Relaxed structures from a DFT study of the gas-phase ligand exchange B(CH3)3 + AlH3 → BH(CH3)2 + AlH2(CH3)

They can include metastable forms and fragments. Learned potentials proposed many of the starting structures.

A free molecule (1 B, 2 C and 7 H atoms, singlet), relaxed in ωB97X-D3(BJ):
10
pbc="F F F"
C 0.571 -1.173 -0.467
H 0.591 -0.835 -1.515
H 1.625 -1.201 -0.121
H 0.22 -2.216 -0.417
B -0.165 -0.205 0.521
H -0.507 -0.632 1.597
C -0.478 1.29 0.175
H -1.538 1.299 -0.153
H -0.432 1.971 1.039
H 0.113 1.703 -0.658

The products' complex (1 Al, 1 B, 3 C and 12 H atoms, singlet), relaxed in ωB97X-D3(BJ):
17
pbc="F F F"
C -0.154 0.926 1.486
H -1.002 1.607 1.667
H 0.689 1.54 1.127
H 0.136 0.513 2.467
B -0.584 -0.249 0.49
C 1.974 0.815 -1.687
H 2.516 0.616 -2.626
H 1.587 1.847 -1.738
H 2.708 0.791 -0.865
C -1.792 -1.223 0.871
H -2.72 -0.647 1.02
H -1.584 -1.742 1.822
H -2.002 -1.995 0.113
Al 0.537 -0.457 -1.386
H 0.473 -0.996 0.254
H -0.855 0.284 -0.682
H 0.072 -1.632 -2.333

An intermediate (1 Al, 1 B, 3 C and 12 H atoms, singlet), relaxed in ωB97X-D3(BJ):
17
pbc="F F F"
C -0.766 -0.361 1.647
H 0.027 -0.27 2.409
H -1.273 -1.323 1.831
H -1.499 0.439 1.841
B -0.131 -0.31 0.175
C 0.603 1.245 -0.034
H 1.493 0.995 0.558
H 0.089 2.079 0.464
H 1.079 1.637 -0.966
C 0.88 -1.485 -0.254
H 1.284 -1.386 -1.276
H 0.394 -2.473 -0.192
H 1.743 -1.511 0.434
Al -0.768 0.842 -1.596
H -1.197 -0.457 -0.61
H -0.105 0.356 -2.941
H -1.853 1.984 -1.491
